Relaxed structures from a DFT study of an As dangling bond (backed by one As, one Ga and one In) near the interface of Al2O3 on As-terminated In0.5Ga0.5As(001)

They can include metastable forms and reference structures, such as a clean host or a free molecule. Learned potentials proposed many of the starting structures, and made any amorphous part.

A periodic cell (Al116As112Ga48H7In48O162, charge -1), relaxed in HSE06:
493
Lattice="11.849 11.7451 0 -11.849 11.7451 0 -0.5169 -0.4714 31.2563" pbc="T T T"
As 4.155 4.725 0.196
As -10.908 12.478 0.225
As 0.942 12.48 0.225
As -3.906 13.809 0.233
As 7.942 13.805 0.23
As 4.156 16.473 0.199
As -3.724 7.732 0.276
As -3.723 19.48 0.274
As -1.198 4.833 0.397
H 5.252 5.762 0.383
As -1.198 16.58 0.399
H 5.255 17.508 0.385
As 0.668 6.498 0.487
As 0.669 18.245 0.488
As -8.38 9.359 0.632
As 3.468 9.358 0.63
As 9.608 9.688 0.647
As -2.243 9.687 0.65
In 5.794 8.721 1.548
In -0.042 2.754 1.56
In -6.055 8.722 1.552
Ga -9.18 11.483 1.614
Ga 2.668 11.481 1.613
In -0.042 14.501 1.561
In -6.117 14.698 1.667
In 5.731 14.697 1.666
Ga -3.319 11.746 1.754
Ga 8.529 11.746 1.752
Ga 2.63 5.721 1.896
Ga -2.837 5.927 1.876
In -0.144 8.606 1.882
Ga 2.63 17.468 1.899
Ga -2.837 17.674 1.875
In -0.143 20.354 1.881
As -7.72 13.07 3.015
As 4.128 13.069 3.014
As -4.465 4.406 3.119
As -1.758 13.137 3.112
As 10.091 13.136 3.112
As -4.464 16.154 3.119
As 4.191 7.2 3.178
As -4.6 10.173 3.21
As 7.249 10.172 3.207
As 4.191 18.945 3.182
As 1.423 4.116 3.29
As 1.399 10.134 3.3
As 1.423 15.862 3.292
As 1.4 21.879 3.302
As -1.699 7.29 3.516
As -1.697 19.037 3.515
In -6.187 11.671 4.646
In 5.662 11.67 4.644
Ga -3.152 14.576 4.598
Ga 8.696 14.573 4.599
In 5.719 5.726 4.692
Ga 2.808 8.641 4.689
In -0.255 11.619 4.669
In 11.593 11.618 4.67
Ga -8.993 14.475 4.689
Ga 2.855 14.473 4.69
In 5.719 17.469 4.694
Ga 2.807 20.386 4.693
In -0.12 5.645 4.774
Ga -3.194 8.754 4.778
Ga 8.655 8.753 4.777
In -0.12 17.392 4.775
As 4.134 10.162 6.147
As -10.425 13.034 6.132
As 1.425 13.033 6.132
As -4.525 13.103 6.092
As 7.322 13.101 6.094
As -1.813 4.237 6.168
As 4.181 4.215 6.171
As -4.56 7.223 6.171
As 1.455 7.179 6.179
As -7.715 10.163 6.15
As -1.801 10.189 6.21
As 10.046 10.188 6.212
As -1.812 15.984 6.168
As 4.18 15.958 6.173
As 1.454 18.925 6.184
As -4.561 18.97 6.17
In -0.166 2.778 7.606
Ga 2.8 5.703 7.628
Ga -3.167 5.753 7.628
In -0.178 8.66 7.624
Ga -3.173 11.659 7.628
Ga 8.673 11.657 7.63
In -0.166 14.521 7.603
Ga 2.799 17.446 7.631
Ga -3.169 17.5 7.626
In -0.181 20.406 7.629
In -6.126 8.705 7.65
In 5.721 8.705 7.65
Ga -9.082 11.591 7.651
Ga 2.766 11.586 7.651
In -6.079 14.522 7.657
In 5.768 14.518 7.661
As -4.519 4.287 9.114
As 1.409 4.263 9.084
As -1.794 7.21 9.102
As 4.141 7.187 9.084
As -10.443 10.125 9.119
As 1.409 10.119 9.118
As -4.515 10.175 9.099
As 7.328 10.177 9.105
As -7.696 13.059 9.117
As -1.775 13.084 9.083
As 4.152 13.054 9.119
As 10.072 13.085 9.083
As -4.518 16.034 9.114
As 1.408 16.002 9.088
As 4.144 18.93 9.086
As -1.801 18.958 9.106
Ga -3.122 14.563 10.549
In -0.193 -0.127 10.571
Ga -3.121 2.819 10.551
Ga 2.784 2.81 10.563
In -0.213 5.71 10.566
In 5.707 5.742 10.591
Ga 2.769 8.614 10.578
Ga -3.149 8.711 10.585
Ga 8.688 8.711 10.591
In -6.09 11.611 10.615
In -0.193 11.608 10.567
In 5.749 11.606 10.627
Ga 2.779 14.543 10.568
In -0.223 17.447 10.559
In 5.709 17.483 10.597
Ga 2.774 20.366 10.569
As 1.381 1.388 12.016
As -4.536 7.222 12.027
As 1.37 7.16 12.036
As -7.66 10.056 12.012
As 4.176 10.055 12.023
As -4.478 13.138 12.037
As 1.384 13.11 12.021
As 7.362 13.143 12.037
As 1.362 18.909 12.02
As -4.558 18.977 12.037
As -1.762 4.215 12.064
As 4.133 4.256 12.077
As -1.762 10.164 12.064
As 10.075 10.177 12.067
As -1.766 15.957 12.071
As 4.13 15.992 12.077
Ga -9.052 11.596 13.328
Ga -3.174 5.715 13.441
Ga 2.775 11.567 13.368
Ga -3.197 17.458 13.429
Ga 2.689 5.673 13.541
In -0.183 8.654 13.541
Ga -3.083 11.719 13.516
Ga 8.755 11.733 13.524
Ga 2.674 17.418 13.512
In -0.188 20.404 13.516
In -0.157 2.813 13.636
In -6.084 8.643 13.61
In 5.729 8.639 13.636
In -0.169 14.52 13.624
In -6.052 14.583 13.559
In 5.793 14.579 13.574
As -10.423 10.247 14.831
As -7.699 12.998 14.811
As 4.14 12.994 14.818
As -1.842 7.127 14.898
As -4.425 10.249 14.921
As 1.428 10.208 14.878
As 7.391 10.272 14.918
As -1.88 18.9 14.885
As 4.015 18.876 14.947
As 3.989 7.151 14.996
As -4.538 4.416 15.063
As -4.541 16.157 15.069
As -1.715 1.358 15.164
As 1.382 4.271 15.178
As -1.698 13.058 15.174
As 1.381 15.99 15.153
Ga -3.007 8.769 16.34
Ga 8.774 8.787 16.335
Ga -8.999 8.866 16.299
Ga 2.667 8.736 16.447
In -6.216 11.535 16.377
In 5.603 11.535 16.409
Ga -9.065 14.291 16.421
Ga 2.774 14.27 16.437
Ga -3.117 2.981 16.5
Ga -3.14 14.664 16.463
In -0.327 17.54 16.488
In 5.51 5.726 16.585
In -0.178 5.975 16.576
In -11.931 11.525 16.618
In 5.521 17.471 16.58
In -0.096 11.437 16.669
As -5.267 7.976 17.511
As 6.574 7.981 17.532
As 0.738 19.736 17.502
H -3.415 12.067 17.729
H 8.426 12.096 17.725
As 7.319 13.135 17.74
As -9.717 12.329 17.786
As 2.117 12.323 17.798
As -4.523 13.103 17.762
As -7.266 15.248 17.776
As 4.568 15.266 17.768
As -7.157 9.592 17.876
As 4.681 9.598 17.915
As -1.202 21.224 17.927
As 0.861 7.904 17.985
As -1.165 9.387 17.988
As -1.836 4.563 18.218
As -1.855 16.253 18.25
H 1.058 19.437 18.951
Al 3.002 3.954 19.437
Al 3.012 15.705 19.451
O 1.398 4.641 19.749
O -2.257 11.542 19.742
O 9.578 11.503 19.746
Al -0.184 3.745 19.848
O -4.97 5.895 19.826
O 1.413 16.418 19.761
O -4.966 17.64 19.837
Al -4.928 7.843 19.904
Al 6.918 7.836 19.918
Al -0.161 15.5 19.868
O -0.021 1.954 19.956
Al -3.211 5.706 19.964
O 0.003 13.717 19.979
Al -3.21 17.456 19.976
Al -10.29 12.801 20.077
Al 1.574 12.798 20.091
O -4.904 9.617 20.187
O 6.945 9.594 20.214
Al -4.37 13.482 20.185
Al 7.452 13.485 20.159
O -7.322 12.104 20.313
O 4.469 12.103 20.327
O -3.085 7.48 20.405
O -3.068 19.227 20.404
Al -1.465 1.049 20.492
O -2.731 2.33 20.519
O 3.814 5.172 20.545
Al -3.51 10.673 20.499
Al 8.302 10.676 20.523
Al 5.568 10.787 20.528
Al -1.444 12.813 20.506
O -2.713 14.097 20.525
Al -6.218 10.824 20.611
O 3.825 16.917 20.572
Al -7.337 13.719 20.74
O -9.102 14.245 20.67
O 2.746 14.263 20.691
O -5.734 14.537 20.707
O 6.098 14.54 20.71
Al 4.503 13.711 20.769
Al -6.367 5.75 20.878
Al 5.469 5.744 20.873
O -4.721 11.91 20.943
O 7.075 11.909 20.892
Al 2.106 5.863 21.001
O -6.39 7.514 21.092
O 5.452 7.504 21.095
Al 2.137 17.592 21.051
O -10.72 11.627 21.28
O 1.118 11.634 21.295
O 2.631 7.518 21.422
O 2.637 19.273 21.41
O -0.702 3.851 21.587
O -3.102 4.956 21.598
O 0.375 6.389 21.6
Al -2.008 8.25 21.647
O -0.698 15.62 21.595
O -3.102 16.708 21.607
O 0.398 18.137 21.606
Al -2.017 20.003 21.662
O -0.313 20.635 21.847
O -0.317 8.89 21.861
O -2.713 9.882 21.867
O 9.129 9.887 21.88
Al -2.515 3.319 22.007
Al -7.7 8.323 22.005
Al 4.139 8.316 22.002
O -7.113 10.041 22.009
O 4.719 10.033 21.99
Al -2.509 15.075 22.019
O -1.351 0.741 22.273
O -1.358 12.499 22.284
O -5.599 5.128 22.407
Al 1.078 7.85 22.381
Al 0.639 10.398 22.367
O -5.606 16.871 22.404
Al 1.081 19.602 22.388
Al 0.64 22.148 22.363
O 1.993 4.771 22.471
O -7.422 14.404 22.488
O 4.427 14.401 22.507
Al -5.66 15.071 22.455
Al 6.189 15.071 22.459
O 1.995 16.512 22.505
Al 0.199 4.979 22.616
Al 0.198 16.735 22.633
Al 2.717 3.201 22.682
O -4.045 14.299 22.654
O 7.799 14.297 22.651
Al 2.714 14.935 22.699
Al -3.914 5.892 22.909
Al -3.924 17.643 22.915
O -2.582 7.173 22.979
O -9.927 9.403 23.031
O 1.919 9.4 23.032
O -2.582 18.92 22.986
Al -2.118 10.858 23.211
Al 9.737 10.868 23.212
Al -0.423 1.856 23.307
O 1.25 2.437 23.281
Al -0.429 13.597 23.327
O 1.244 14.175 23.295
Al 4.793 10.978 23.548
Al -7.054 10.982 23.57
O -1.743 2.994 23.665
O -7.745 7.729 23.713
O 4.101 7.726 23.714
O -1.737 14.753 23.674
O -0.449 10.738 23.819
O -5.955 12.493 23.752
O 5.895 12.491 23.756
O -0.443 22.477 23.818
O -3.381 11.766 24.015
O 8.467 11.769 24.01
Al -4.376 13.227 24.015
Al 7.472 13.23 24.017
O 1.236 7.295 24.083
O -8.309 12.262 24.106
O 3.54 12.261 24.1
O 1.241 19.044 24.086
O -4.764 7.031 24.246
O -4.765 18.783 24.243
O -0.395 5.163 24.308
O 6.123 10 24.349
O -5.727 14.9 24.31
O 6.126 14.9 24.316
O -0.398 16.922 24.319
O -3.52 4.856 24.376
O -5.723 10.005 24.364
Al -7.214 13.695 24.417
Al 4.636 13.689 24.421
O -3.526 16.603 24.38
Al 2.578 8.568 24.545
O -2.809 9.434 24.514
O 9.042 9.436 24.523
O 3.225 3.299 24.593
Al -3.046 7.713 24.616
Al -9.269 8.573 24.551
O 3.222 15.04 24.603
Al -3.048 19.461 24.623
Al -6.464 7.181 24.78
Al 5.384 7.183 24.777
O -8.086 9.973 24.843
O 3.762 9.972 24.835
Al -1.881 4.284 24.883
Al -4.143 10.444 24.948
Al 7.7 10.443 24.936
Al -1.885 16.041 24.893
O -0.005 1.403 24.98
O -0.018 13.151 25.001
Al -5.168 4.652 25.083
Al -5.172 16.391 25.084
Al 1.545 2.397 25.177
Al 1.541 14.141 25.188
O 5.104 5.478 25.254
Al 0.824 6.08 25.31
O 5.103 17.222 25.253
Al 0.825 17.832 25.319
Al -11.967 11.472 25.386
Al -0.125 11.47 25.39
Al -8.824 11.454 25.659
Al 3.024 11.451 25.651
Al 3.594 4.609 25.789
O -3.947 13.415 25.804
O 7.902 13.414 25.805
Al 3.593 16.352 25.792
O 2.481 5.902 25.934
O -10.489 10.746 25.934
O 1.357 10.747 25.932
O 2.482 17.649 25.939
O -2.272 6.987 25.954
Al -6.535 9.845 25.981
Al 5.31 9.846 25.968
O -2.271 18.727 25.957
O 0.999 3.684 26.22
O -6.909 13.725 26.248
O 0.997 15.432 26.226
O -6.526 8.088 26.31
O 5.323 8.09 26.307
O 2.229 8.44 26.304
O 2.464 13.048 26.266
O -9.385 13.052 26.265
O 4.939 13.725 26.251
O 2.23 20.184 26.308
O -1.981 3.453 26.438
O -1.985 15.202 26.443
O -1.517 11.798 26.48
O 10.343 11.806 26.477
Al -2.324 1.671 26.596
O -4.743 10.244 26.585
O 7.101 10.247 26.574
Al -2.322 13.417 26.597
Al -5.294 14.093 26.74
Al 6.554 14.096 26.737
O -5.029 15.854 26.735
O 6.822 15.858 26.735
O 0.307 6.702 26.899
O -7.432 11.112 26.866
O 4.415 11.109 26.861
O 0.307 18.452 26.907
Al -1.248 7.546 27.233
Al -1.252 19.295 27.237
O -0.698 9.248 27.261
Al 1.143 9.556 27.33
O -0.698 20.995 27.262
Al 1.142 21.301 27.333
O 3.51 3.855 27.437
O 3.509 15.599 27.441
Al 2.155 6.988 27.456
Al -8.346 13.782 27.517
Al 3.503 13.779 27.518
Al 2.156 18.733 27.464
Al 1.116 3.654 27.957
Al -6.638 7.617 28.044
Al 5.209 7.619 28.04
Al -1.218 10.823 27.979
Al 10.634 10.827 27.976
Al 1.116 15.401 27.962
O 3.836 6.529 28.242
Al -4.159 10.02 28.247
Al 7.69 10.021 28.234
O 3.838 18.273 28.247
Al -2.152 3.711 28.291
Al -5.089 4.848 28.335
Al -2.153 15.457 28.295
Al -5.09 16.595 28.333
O -2.473 1.938 28.364
O -5.257 6.581 28.427
O 6.59 6.584 28.424
O -3.453 8.469 28.391
O 8.397 8.469 28.382
O -11.378 11.123 28.375
O 0.468 11.122 28.374
O -2.472 13.683 28.365
O -4.95 13.775 28.407
O 6.899 13.777 28.404
O 1.856 2.126 28.602
O 1.787 8.449 28.644
Al -7.093 11.224 28.627
Al 4.755 11.219 28.621
O 1.856 13.871 28.603
O 1.789 20.196 28.648
O -0.488 4.101 28.662
O -3.381 4.914 28.748
O 1.69 5.281 28.695
O -2.799 11.118 28.701
O 9.049 11.119 28.69
O -0.489 15.848 28.666
O -3.384 16.661 28.748
O 1.691 17.029 28.697
O -1.502 6.756 28.822
O -7.136 9.159 28.774
O 4.711 9.159 28.774
O -1.504 18.502 28.825
O -7.393 13.085 28.884
O 4.456 13.081 28.883
Al 3.616 4.89 28.957
O -5.299 11.18 28.994
O 6.55 11.178 28.986
Al 3.619 16.634 28.96
Al -3.405 6.859 29.094
Al -3.408 18.607 29.092
O -8.862 11.041 29.177
O 2.985 11.039 29.172
Al -3.853 12.555 29.185
Al 7.993 12.553 29.18
O -6.422 15.844 29.2
O 5.427 15.842 29.201
Al -0.078 5.727 29.328
Al -10.289 12.203 29.339
Al 1.56 12.201 29.337
Al -0.079 17.476 29.329
Al -8.778 9.281 29.575
Al 3.068 9.279 29.572
Al -6.178 14.101 29.677
Al 5.671 14.098 29.675
H -2.36 9.437 30.474
H -2.357 21.182 30.47
